Relaxed structures from a DFT study of interstitial H at the coherent twin boundary on (111) in Ru (Fm-3m)

They can include metastable forms and reference structures, such as a clean host or a free molecule. Learned potentials proposed many of the starting structures, and made any amorphous part.

A guest at one site (HRu192), relaxed in r2SCAN:
193
Lattice="8.0305 -4.6364 0 0 9.2729 0 0 0 34.8831" pbc="T T T"
Ru 6.692 -2.319 0.039
Ru 0 0 0.038
Ru 2.677 0 0.038
Ru 5.354 0 0.037
Ru 1.338 2.318 0.038
Ru 4.015 2.318 0.039
Ru 6.692 2.317 0.037
Ru -0.001 4.636 0.037
Ru 2.677 4.636 0.037
Ru 5.353 4.636 0.037
Ru 1.338 6.954 0.039
Ru 4.015 6.954 0.037
Ru 5.353 -3.091 2.227
Ru 8.03 -3.091 2.228
Ru 4.014 -0.773 2.228
Ru 6.691 -0.774 2.227
Ru 2.677 1.545 2.228
Ru 5.353 1.546 2.227
Ru 1.338 3.863 2.228
Ru 4.015 3.863 2.227
Ru 6.692 3.864 2.228
Ru 0 6.181 2.227
Ru 2.676 6.181 2.227
Ru 1.338 8.499 2.228
Ru 6.691 -3.864 4.393
Ru 5.352 -1.545 4.392
Ru 8.03 -1.546 4.393
Ru 1.338 0.772 4.395
Ru 4.016 0.773 4.393
Ru 6.692 0.772 4.396
Ru 2.677 3.091 4.393
Ru 5.355 3.092 4.392
Ru 1.338 5.407 4.392
Ru 4.015 5.409 4.396
Ru 0 7.726 4.393
Ru 2.676 7.726 4.393
Ru 4.017 -2.32 6.618
Ru 6.692 -2.318 6.619
Ru 2.682 -0.004 6.613
Ru 5.355 -0.002 6.618
Ru 1.338 2.324 6.613
Ru 4.015 2.318 6.619
Ru 6.69 2.317 6.618
Ru 0 4.638 6.618
Ru 2.676 4.638 6.618
Ru 5.352 4.635 6.618
Ru 8.025 4.633 6.613
Ru 1.338 6.954 6.619
Ru 8.008 -3.079 8.74
Ru 2.699 1.558 8.74
Ru 1.338 8.474 8.74
Ru 5.354 -3.09 8.761
Ru 4.019 -0.776 8.757
Ru 6.691 -0.774 8.761
Ru 5.353 1.547 8.761
Ru 1.338 3.868 8.757
Ru 4.016 3.862 8.761
Ru 6.688 3.861 8.757
Ru 0.001 6.181 8.761
Ru 2.675 6.181 8.761
H 1.338 0.772 9.899
Ru 4.018 -2.311 10.898
Ru 6.683 -2.314 10.91
Ru 2.724 -0.028 10.935
Ru 5.349 -0.007 10.898
Ru 4.024 2.323 10.91
Ru 6.689 2.325 10.898
Ru 1.338 2.372 10.935
Ru 0.008 4.635 10.898
Ru 2.669 4.635 10.898
Ru 5.358 4.63 10.898
Ru 7.983 4.609 10.935
Ru 1.338 6.944 10.91
Ru 6.691 -3.86 13.128
Ru 5.36 -1.55 13.13
Ru 8.026 -1.547 13.128
Ru 1.338 0.772 13.143
Ru 4.016 0.776 13.128
Ru 6.692 0.772 13.133
Ru 2.681 3.089 13.128
Ru 5.347 3.087 13.13
Ru 1.338 5.416 13.13
Ru 4.015 5.409 13.133
Ru 0.003 7.724 13.128
Ru 2.674 7.724 13.128
Ru 5.35 -3.089 15.299
Ru 8.029 -3.091 15.295
Ru 4.014 -0.773 15.298
Ru 6.688 -0.771 15.299
Ru 2.678 1.546 15.295
Ru 5.357 1.548 15.299
Ru 1.338 3.862 15.298
Ru 4.019 3.865 15.299
Ru 6.693 3.864 15.298
Ru 0 6.177 15.299
Ru 2.676 6.177 15.299
Ru 1.338 8.498 15.295
Ru 4.015 -2.318 17.487
Ru 6.692 -2.319 17.489
Ru 0 -0.001 17.486
Ru 2.677 -0.001 17.486
Ru 5.353 -0.001 17.487
Ru 1.338 2.318 17.486
Ru 4.015 2.318 17.489
Ru 6.692 2.318 17.487
Ru 0 4.636 17.487
Ru 2.676 4.636 17.487
Ru 5.354 4.636 17.487
Ru 1.338 6.954 17.489
Ru 6.692 -3.864 19.677
Ru 2.676 -1.546 19.677
Ru 5.353 -1.546 19.677
Ru 1.338 0.772 19.677
Ru 4.015 0.772 19.677
Ru 6.692 0.772 19.678
Ru 0 3.09 19.677
Ru 2.676 3.09 19.677
Ru 5.354 3.091 19.677
Ru 1.338 5.409 19.677
Ru 4.015 5.409 19.678
Ru 0 7.727 19.677
Ru 5.353 -3.091 21.842
Ru 1.338 -0.773 21.843
Ru 4.015 -0.773 21.843
Ru 6.692 -0.773 21.842
Ru 0 1.545 21.843
Ru 2.676 1.545 21.843
Ru 5.353 1.545 21.842
Ru 1.338 3.863 21.843
Ru 4.015 3.863 21.842
Ru 6.692 3.863 21.843
Ru 0 6.182 21.842
Ru 2.677 6.182 21.842
Ru 4.015 -2.319 24.067
Ru 6.692 -2.319 24.068
Ru 0 0 24.067
Ru 2.676 0 24.067
Ru 5.354 0 24.067
Ru 1.338 2.318 24.067
Ru 4.015 2.318 24.068
Ru 6.692 2.318 24.067
Ru 0 4.636 24.067
Ru 2.677 4.636 24.067
Ru 5.353 4.636 24.067
Ru 1.338 6.954 24.068
Ru 6.692 -3.864 26.204
Ru 2.677 -1.546 26.204
Ru 5.353 -1.546 26.204
Ru 1.338 0.772 26.204
Ru 4.015 0.772 26.204
Ru 6.692 0.772 26.204
Ru 0 3.091 26.204
Ru 2.677 3.091 26.204
Ru 5.354 3.091 26.204
Ru 1.338 5.409 26.204
Ru 4.015 5.409 26.204
Ru 0 7.727 26.204
Ru 4.015 -2.319 28.341
Ru 6.692 -2.319 28.341
Ru 0 0 28.341
Ru 2.677 0 28.341
Ru 5.353 0 28.341
Ru 1.338 2.318 28.341
Ru 4.015 2.318 28.341
Ru 6.692 2.318 28.341
Ru 0 4.636 28.341
Ru 2.677 4.636 28.341
Ru 5.353 4.636 28.341
Ru 1.338 6.954 28.341
Ru 5.353 -3.092 30.566
Ru 1.338 -0.773 30.566
Ru 4.015 -0.773 30.566
Ru 6.692 -0.773 30.566
Ru 0 1.545 30.566
Ru 2.676 1.545 30.566
Ru 5.354 1.545 30.566
Ru 1.338 3.864 30.566
Ru 4.015 3.863 30.566
Ru 6.692 3.863 30.566
Ru -0.001 6.181 30.566
Ru 2.677 6.181 30.566
Ru 6.692 -3.864 32.731
Ru 2.676 -1.546 32.731
Ru 5.353 -1.546 32.731
Ru 1.338 0.772 32.73
Ru 4.015 0.772 32.731
Ru 6.692 0.772 32.731
Ru 0 3.09 32.731
Ru 2.676 3.09 32.731
Ru 5.353 3.091 32.731
Ru 1.338 5.409 32.731
Ru 4.015 5.409 32.731
Ru 0 7.727 32.731

A guest at one site (HRu192), relaxed in r2SCAN:
193
Lattice="8.0305 -4.6364 0 0 9.2729 0 0 0 34.8831" pbc="T T T"
Ru 6.692 -2.319 0.036
Ru 0 0 0.036
Ru 2.677 0 0.036
Ru 5.354 0 0.036
Ru 1.338 2.318 0.036
Ru 4.015 2.318 0.036
Ru 6.692 2.317 0.036
Ru -0.001 4.636 0.036
Ru 2.677 4.636 0.036
Ru 5.353 4.636 0.036
Ru 1.338 6.955 0.036
Ru 4.015 6.954 0.036
Ru 5.355 -3.091 2.225
Ru 8.029 -3.091 2.224
Ru 4.015 -0.773 2.228
Ru 6.692 -0.774 2.225
Ru 2.678 1.546 2.224
Ru 5.352 1.546 2.225
Ru 1.338 3.863 2.228
Ru 4.015 3.862 2.225
Ru 6.692 3.864 2.228
Ru 0.001 6.182 2.225
Ru 2.675 6.182 2.225
Ru 1.338 8.499 2.224
Ru 2.678 -1.545 4.391
Ru 5.352 -1.545 4.389
Ru 1.338 0.772 4.391
Ru 4.015 0.771 4.391
Ru 6.692 0.772 4.388
Ru 0.001 3.091 4.391
Ru 2.676 3.091 4.391
Ru 5.355 3.092 4.389
Ru 8.029 3.091 4.391
Ru 1.338 5.407 4.389
Ru 4.015 5.409 4.388
Ru 6.692 5.408 4.391
Ru 6.696 -2.321 6.626
Ru 0.001 0 6.608
Ru 2.675 0 6.608
Ru 5.357 0.004 6.612
Ru 8.025 0 6.612
Ru 1.338 2.316 6.608
Ru 4.011 2.315 6.626
Ru 6.694 2.313 6.612
Ru 2.682 4.637 6.612
Ru 5.35 4.64 6.612
Ru 4.013 6.949 6.612
Ru 1.338 6.959 6.626
Ru 4.025 -0.779 8.743
Ru 1.338 3.875 8.743
Ru 6.682 3.858 8.743
Ru 8.028 -3.09 8.753
Ru 6.693 -0.773 8.753
Ru 2.679 1.547 8.753
Ru 5.353 1.544 8.753
Ru 8.029 1.546 8.753
Ru 4.014 3.864 8.753
Ru 2.678 6.182 8.753
Ru 5.354 6.18 8.753
Ru 1.338 8.497 8.753
Ru 4.02 -2.313 10.896
Ru 6.693 -2.319 10.903
Ru 2.77 -0.054 10.862
Ru 5.351 -0.007 10.896
Ru 4.014 2.317 10.903
Ru 6.687 2.323 10.896
Ru 1.338 2.426 10.862
Ru 0.007 4.638 10.896
Ru 2.669 4.638 10.896
Ru 5.356 4.629 10.896
Ru 7.937 4.582 10.862
Ru 1.338 6.956 10.903
H 1.338 0.772 11.497
Ru 6.689 -3.855 13.124
Ru 5.36 -1.55 13.128
Ru 8.021 -1.547 13.124
Ru 4.018 0.781 13.124
Ru 6.692 0.772 13.129
Ru 2.686 3.089 13.124
Ru 5.347 3.087 13.128
Ru 1.338 5.416 13.128
Ru 4.015 5.409 13.129
Ru 0.006 7.72 13.124
Ru 2.671 7.72 13.124
Ru 1.338 0.772 13.252
Ru 5.353 -3.089 15.295
Ru 8.02 -3.085 15.305
Ru 4.017 -0.775 15.298
Ru 6.689 -0.774 15.295
Ru 5.354 1.548 15.295
Ru 2.687 1.551 15.305
Ru 1.338 3.866 15.298
Ru 4.018 3.863 15.295
Ru 6.69 3.862 15.298
Ru 0.002 6.179 15.295
Ru 2.675 6.179 15.295
Ru 1.338 8.488 15.305
Ru 4.014 -2.318 17.486
Ru 6.687 -2.316 17.498
Ru 2.678 -0.001 17.49
Ru 5.353 0 17.486
Ru 1.338 2.32 17.49
Ru 4.02 2.321 17.498
Ru 6.693 2.318 17.486
Ru -0.001 4.635 17.486
Ru 2.677 4.635 17.486
Ru 5.354 4.637 17.486
Ru 8.029 4.635 17.49
Ru 1.338 6.949 17.498
Ru 6.692 -3.864 19.679
Ru 5.353 -1.546 19.679
Ru 1.338 0.772 19.677
Ru 4.015 0.773 19.679
Ru 6.692 0.772 19.679
Ru -0.001 3.09 19.679
Ru 2.677 3.09 19.679
Ru 5.354 3.091 19.679
Ru 1.338 5.408 19.679
Ru 4.015 5.409 19.679
Ru 0 7.727 19.679
Ru 2.676 7.727 19.679
Ru 1.338 -0.773 21.844
Ru 4.015 -0.773 21.844
Ru 6.692 -0.772 21.843
Ru 0 1.545 21.844
Ru 2.676 1.545 21.844
Ru 5.354 1.545 21.843
Ru 1.338 3.863 21.844
Ru 4.015 3.864 21.843
Ru 6.692 3.864 21.844
Ru -0.001 6.181 21.843
Ru 2.677 6.181 21.843
Ru 5.353 6.181 21.843
Ru 4.015 -2.319 24.068
Ru 6.692 -2.319 24.068
Ru 0 0 24.069
Ru 2.676 0 24.069
Ru 5.354 0 24.068
Ru 1.338 2.317 24.069
Ru 4.015 2.318 24.068
Ru 6.692 2.318 24.068
Ru 0 4.636 24.068
Ru 2.677 4.636 24.068
Ru 5.353 4.636 24.068
Ru 1.338 6.954 24.068
Ru 6.692 -3.864 26.204
Ru 2.677 -1.546 26.204
Ru 5.353 -1.546 26.204
Ru 1.338 0.772 26.205
Ru 4.015 0.772 26.204
Ru 6.692 0.772 26.205
Ru 0 3.091 26.204
Ru 2.677 3.091 26.204
Ru 5.354 3.091 26.204
Ru 1.338 5.409 26.204
Ru 4.015 5.409 26.205
Ru 0 7.727 26.204
Ru 4.015 -2.319 28.341
Ru 6.692 -2.319 28.34
Ru 0 0 28.341
Ru 2.676 0 28.341
Ru 5.354 0 28.341
Ru 1.338 2.318 28.341
Ru 4.015 2.318 28.34
Ru 6.692 2.318 28.341
Ru -0.001 4.636 28.341
Ru 2.677 4.636 28.341
Ru 5.353 4.636 28.341
Ru 1.338 6.954 28.34
Ru 5.353 -3.091 30.565
Ru 1.338 -0.773 30.565
Ru 4.015 -0.773 30.565
Ru 6.692 -0.773 30.565
Ru 0 1.545 30.565
Ru 2.676 1.545 30.565
Ru 5.354 1.545 30.565
Ru 1.338 3.863 30.565
Ru 4.015 3.863 30.565
Ru 6.692 3.863 30.565
Ru 0 6.181 30.565
Ru 2.677 6.181 30.565
Ru 6.692 -3.864 32.73
Ru 2.677 -1.546 32.73
Ru 5.353 -1.546 32.729
Ru 1.338 0.772 32.73
Ru 4.015 0.772 32.73
Ru 6.692 0.772 32.73
Ru 0 3.091 32.73
Ru 2.676 3.091 32.73
Ru 5.354 3.091 32.729
Ru 1.338 5.409 32.729
Ru 4.015 5.409 32.73
Ru 0 7.727 32.73

A guest at one site (HRu192), relaxed in r2SCAN:
193
Lattice="8.0305 -4.6364 0 0 9.2729 0 0 0 34.8831" pbc="T T T"
Ru 4.016 -2.319 0.047
Ru 6.692 -2.318 0.048
Ru 0 0 0.047
Ru 2.677 0 0.047
Ru 5.354 0 0.047
Ru 1.338 2.318 0.047
Ru 4.016 2.319 0.048
Ru 6.692 2.318 0.047
Ru -0.001 4.637 0.047
Ru 2.677 4.637 0.047
Ru 5.353 4.637 0.047
Ru 1.338 6.954 0.048
Ru 5.354 -3.091 2.237
Ru 1.338 -0.772 2.237
Ru 4.015 -0.772 2.237
Ru 6.692 -0.773 2.237
Ru 0.001 1.545 2.237
Ru 2.676 1.545 2.237
Ru 5.353 1.546 2.237
Ru 1.338 3.863 2.237
Ru 4.015 3.864 2.237
Ru 6.693 3.864 2.237
Ru 0 6.182 2.237
Ru 2.677 6.182 2.237
Ru 6.692 -3.863 4.401
Ru 2.677 -1.546 4.401
Ru 5.354 -1.545 4.401
Ru 1.338 0.773 4.402
Ru 4.016 0.773 4.401
Ru 6.692 0.773 4.402
Ru 0 3.091 4.401
Ru 2.677 3.091 4.401
Ru 5.354 3.091 4.401
Ru 1.338 5.409 4.401
Ru 4.015 5.409 4.402
Ru 0 7.727 4.401
Ru 4.015 -2.318 6.626
Ru 6.692 -2.318 6.626
Ru 0 0 6.626
Ru 2.676 0 6.626
Ru 5.354 0 6.626
Ru 1.338 2.318 6.626
Ru 4.015 2.318 6.626
Ru 6.692 2.318 6.626
Ru 0 4.637 6.626
Ru 2.677 4.637 6.626
Ru 5.353 4.637 6.626
Ru 1.338 6.955 6.626
Ru 5.354 -3.091 8.763
Ru 1.338 -0.773 8.762
Ru 4.015 -0.773 8.763
Ru 6.692 -0.773 8.763
Ru 0 1.546 8.762
Ru 2.677 1.546 8.762
Ru 5.354 1.546 8.763
Ru 1.338 3.864 8.763
Ru 4.015 3.864 8.763
Ru 6.692 3.864 8.763
Ru 0 6.182 8.763
Ru 2.677 6.182 8.763
Ru 4.015 -2.318 10.899
Ru 6.692 -2.318 10.899
Ru 0.001 0 10.899
Ru 2.676 0 10.899
Ru 5.354 0 10.899
Ru 1.338 2.318 10.899
Ru 4.016 2.319 10.899
Ru 6.692 2.318 10.899
Ru 0 4.637 10.899
Ru 2.677 4.637 10.899
Ru 5.353 4.637 10.899
Ru 1.338 6.955 10.899
Ru 6.692 -3.864 13.124
Ru 2.677 -1.545 13.124
Ru 5.354 -1.545 13.124
Ru 1.338 0.773 13.121
Ru 4.015 0.773 13.124
Ru 6.692 0.773 13.124
Ru 0 3.091 13.124
Ru 2.677 3.091 13.124
Ru 5.354 3.091 13.124
Ru 1.338 5.409 13.124
Ru 4.015 5.409 13.124
Ru 0 7.728 13.124
Ru 5.354 -3.091 15.288
Ru 1.338 -0.772 15.289
Ru 4.015 -0.772 15.291
Ru 6.692 -0.773 15.288
Ru 0.001 1.545 15.289
Ru 2.676 1.545 15.289
Ru 5.353 1.546 15.288
Ru 1.338 3.864 15.291
Ru 4.015 3.864 15.288
Ru 6.692 3.864 15.291
Ru 0 6.182 15.288
Ru 2.677 6.182 15.288
Ru 4.015 -2.317 17.477
Ru 6.691 -2.318 17.478
Ru 0 0 17.478
Ru 2.677 0 17.478
Ru 5.353 0 17.477
Ru 1.338 2.319 17.478
Ru 4.016 2.319 17.478
Ru 6.692 2.319 17.477
Ru 0.001 4.636 17.477
Ru 2.676 4.636 17.477
Ru 5.354 4.636 17.477
Ru 1.338 6.954 17.478
Ru 5.364 -1.551 19.661
Ru 2.678 -1.546 19.668
Ru 1.338 0.773 19.672
Ru 4.016 0.772 19.668
Ru 6.692 0.773 19.675
Ru 0 3.092 19.668
Ru 2.677 3.092 19.668
Ru 5.343 3.085 19.661
Ru 8.029 3.091 19.668
Ru 1.338 5.422 19.661
Ru 4.015 5.409 19.675
Ru 6.691 5.409 19.668
Ru 1.338 -0.767 21.831
Ru 4.017 -0.774 21.832
Ru 6.691 -0.766 21.833
Ru 0.004 1.543 21.831
Ru 2.672 1.543 21.831
Ru 5.36 1.543 21.833
Ru 8.025 1.541 21.833
Ru 1.338 3.866 21.832
Ru 4.017 3.871 21.833
Ru 6.69 3.863 21.832
Ru 2.682 6.178 21.833
Ru 5.347 6.18 21.833
Ru 2.787 -0.064 24.015
Ru 1.338 2.446 24.015
Ru 7.92 4.573 24.015
Ru 4.025 -2.314 24.07
Ru 6.691 -2.317 24.074
Ru 5.355 -0.01 24.07
Ru 4.016 2.319 24.074
Ru 6.683 2.323 24.07
Ru 0.009 4.643 24.07
Ru 2.668 4.643 24.07
Ru 5.353 4.626 24.07
Ru 1.338 6.953 24.074
H 1.338 0.773 24.523
Ru 2.679 -1.543 26.208
Ru 5.357 -1.547 26.212
Ru 4.015 0.77 26.208
Ru 6.692 0.773 26.207
Ru 0.003 3.092 26.208
Ru 2.674 3.092 26.208
Ru 5.351 3.089 26.212
Ru 8.028 3.093 26.208
Ru 1.338 5.413 26.212
Ru 4.015 5.409 26.207
Ru 6.693 5.407 26.208
Ru 1.338 0.773 26.292
Ru 4.015 -2.319 28.345
Ru 5.355 0.001 28.345
Ru 6.692 2.317 28.345
Ru -0.001 4.637 28.345
Ru 2.678 4.637 28.345
Ru 5.353 4.637 28.345
Ru 6.688 -2.315 28.36
Ru 2.683 -0.003 28.359
Ru 1.338 2.326 28.359
Ru 4.02 2.321 28.36
Ru 8.024 4.633 28.359
Ru 1.338 6.95 28.36
Ru 5.356 -3.091 30.573
Ru 8.029 -3.09 30.578
Ru 4.018 -0.774 30.581
Ru 6.693 -0.774 30.573
Ru 2.678 1.546 30.578
Ru 5.351 1.546 30.573
Ru 1.338 3.867 30.581
Ru 4.014 3.862 30.573
Ru 6.689 3.862 30.581
Ru 0.001 6.184 30.573
Ru 2.676 6.184 30.573
Ru 1.338 8.499 30.578
Ru 2.678 -1.545 32.741
Ru 5.355 -1.546 32.741
Ru 1.338 0.773 32.742
Ru 4.016 0.771 32.741
Ru 6.692 0.773 32.744
Ru 0.001 3.092 32.741
Ru 2.676 3.092 32.741
Ru 5.352 3.09 32.741
Ru 8.029 3.092 32.741
Ru 1.338 5.411 32.741
Ru 4.015 5.409 32.744
Ru 6.692 5.408 32.741

A guest at one site (HRu192), relaxed in r2SCAN:
193
Lattice="8.0305 -4.6364 0 0 9.2729 0 0 0 34.8831" pbc="T T T"
Ru 6.69 -2.317 0.035
Ru 0 -0.001 0.036
Ru 2.677 -0.001 0.038
Ru 5.354 -0.001 0.036
Ru 8.028 0.001 0.035
Ru 1.338 2.318 0.038
Ru 4.016 2.318 0.038
Ru 6.694 2.32 0.035
Ru 2.677 4.636 0.036
Ru 5.356 4.637 0.035
Ru 1.339 6.952 0.035
Ru 4.015 6.952 0.035
Ru 5.354 -3.091 2.229
Ru 8.029 -3.087 2.228
Ru 4.012 -0.776 2.228
Ru 6.695 -0.775 2.226
Ru 2.677 1.545 2.22
Ru 5.355 1.549 2.228
Ru 1.334 3.863 2.228
Ru 4.019 3.863 2.228
Ru 6.689 3.862 2.226
Ru 0 6.182 2.229
Ru 2.677 6.185 2.226
Ru 1.341 8.497 2.228
Ru 5.355 -1.544 4.398
Ru 8.023 -1.542 4.395
Ru 1.304 0.753 4.372
Ru 4.049 0.753 4.372
Ru 6.691 0.77 4.398
Ru 2.677 3.13 4.372
Ru 5.361 3.095 4.395
Ru 8.029 3.093 4.398
Ru 1.341 5.409 4.398
Ru 4.013 5.409 4.398
Ru 6.693 5.406 4.398
Ru 2.677 7.719 4.395
H 2.677 1.545 5.487
Ru 6.697 -2.314 6.625
Ru 2.677 -0.04 6.649
Ru 5.361 -0.004 6.63
Ru 8.029 -0.007 6.625
Ru 1.304 2.338 6.649
Ru 4.049 2.338 6.649
Ru 6.687 2.322 6.625
Ru 2.677 4.644 6.63
Ru 5.355 4.629 6.625
Ru 8.023 4.632 6.63
Ru 1.345 6.956 6.625
Ru 4.009 6.956 6.625
Ru 5.354 -3.091 8.765
Ru 8.027 -3.093 8.767
Ru 4.019 -0.775 8.767
Ru 6.692 -0.773 8.769
Ru 2.677 1.545 8.773
Ru 5.357 1.543 8.767
Ru 1.339 3.867 8.767
Ru 4.015 3.867 8.767
Ru 6.692 3.863 8.769
Ru 0 6.182 8.765
Ru 2.677 6.181 8.769
Ru 1.335 8.498 8.767
Ru 6.693 -2.318 10.903
Ru 0 0 10.911
Ru 2.677 0 10.905
Ru 5.354 0 10.911
Ru 1.339 2.318 10.905
Ru 4.015 2.318 10.905
Ru 6.692 2.319 10.903
Ru -0.001 4.635 10.903
Ru 2.677 4.636 10.911
Ru 5.354 4.635 10.903
Ru 1.339 6.954 10.903
Ru 4.014 6.954 10.903
Ru 6.693 -3.864 13.13
Ru 2.677 -1.546 13.13
Ru 5.353 -1.545 13.13
Ru 1.338 0.772 13.129
Ru 4.015 0.772 13.129
Ru 6.692 0.773 13.13
Ru 0 3.091 13.13
Ru 2.677 3.091 13.129
Ru 5.354 3.091 13.13
Ru 1.338 5.408 13.13
Ru 4.015 5.408 13.13
Ru 0 7.727 13.13
Ru 5.354 -3.091 15.297
Ru 1.339 -0.773 15.295
Ru 4.015 -0.773 15.295
Ru 6.692 -0.773 15.295
Ru 0 1.546 15.295
Ru 2.677 1.545 15.297
Ru 5.354 1.546 15.295
Ru 1.338 3.863 15.295
Ru 4.016 3.863 15.295
Ru 6.692 3.863 15.295
Ru 0 6.182 15.297
Ru 2.677 6.182 15.295
Ru 4.016 -2.319 17.485
Ru 6.692 -2.319 17.485
Ru 0 0 17.486
Ru 2.677 0 17.485
Ru 5.354 0 17.486
Ru 1.339 2.318 17.485
Ru 4.015 2.318 17.485
Ru 6.692 2.318 17.485
Ru 0 4.636 17.485
Ru 2.677 4.636 17.486
Ru 5.354 4.636 17.485
Ru 1.338 6.954 17.485
Ru 6.692 -3.864 19.675
Ru 2.677 -1.546 19.676
Ru 5.354 -1.546 19.675
Ru 1.338 0.772 19.676
Ru 4.015 0.772 19.676
Ru 6.692 0.772 19.675
Ru 0 3.091 19.676
Ru 2.677 3.091 19.676
Ru 5.354 3.091 19.676
Ru 1.339 5.409 19.675
Ru 4.015 5.409 19.675
Ru 0 7.727 19.675
Ru 5.354 -3.091 21.841
Ru 1.338 -0.773 21.841
Ru 4.015 -0.773 21.841
Ru 6.692 -0.773 21.841
Ru 0 1.545 21.841
Ru 2.677 1.545 21.841
Ru 5.354 1.545 21.841
Ru 1.338 3.863 21.841
Ru 4.015 3.863 21.841
Ru 6.692 3.863 21.841
Ru 0 6.182 21.841
Ru 2.677 6.182 21.841
Ru 4.016 -2.319 24.066
Ru 6.692 -2.319 24.066
Ru 0 0 24.066
Ru 2.677 0 24.066
Ru 5.354 0 24.066
Ru 1.339 2.318 24.066
Ru 4.015 2.318 24.066
Ru 6.692 2.318 24.066
Ru 0 4.637 24.066
Ru 2.677 4.636 24.066
Ru 5.354 4.637 24.066
Ru 1.338 6.954 24.066
Ru 6.692 -3.864 26.202
Ru 2.677 -1.546 26.202
Ru 5.354 -1.546 26.202
Ru 1.338 0.772 26.202
Ru 4.015 0.772 26.202
Ru 6.692 0.772 26.202
Ru 0 3.091 26.202
Ru 2.677 3.091 26.202
Ru 5.354 3.091 26.202
Ru 1.338 5.409 26.202
Ru 4.015 5.409 26.202
Ru 0 7.727 26.202
Ru 4.015 -2.319 28.339
Ru 6.692 -2.319 28.339
Ru 0 0 28.339
Ru 2.677 0 28.339
Ru 5.354 0 28.339
Ru 1.339 2.318 28.339
Ru 4.015 2.318 28.339
Ru 6.692 2.318 28.339
Ru 0 4.636 28.339
Ru 2.677 4.636 28.339
Ru 5.354 4.636 28.339
Ru 1.338 6.954 28.339
Ru 5.354 -3.091 30.563
Ru 1.338 -0.773 30.565
Ru 4.015 -0.773 30.565
Ru 6.692 -0.773 30.564
Ru 0 1.545 30.565
Ru 2.677 1.545 30.564
Ru 5.354 1.545 30.565
Ru 1.339 3.863 30.565
Ru 4.015 3.863 30.565
Ru 6.692 3.863 30.564
Ru 0 6.182 30.563
Ru 2.677 6.181 30.564
Ru 6.692 -3.864 32.729
Ru 2.677 -1.546 32.728
Ru 5.354 -1.546 32.729
Ru 1.339 0.773 32.73
Ru 4.015 0.773 32.73
Ru 6.692 0.772 32.729
Ru 0 3.091 32.728
Ru 2.677 3.09 32.73
Ru 5.354 3.091 32.728
Ru 1.339 5.409 32.729
Ru 4.015 5.409 32.729
Ru 0 7.727 32.729
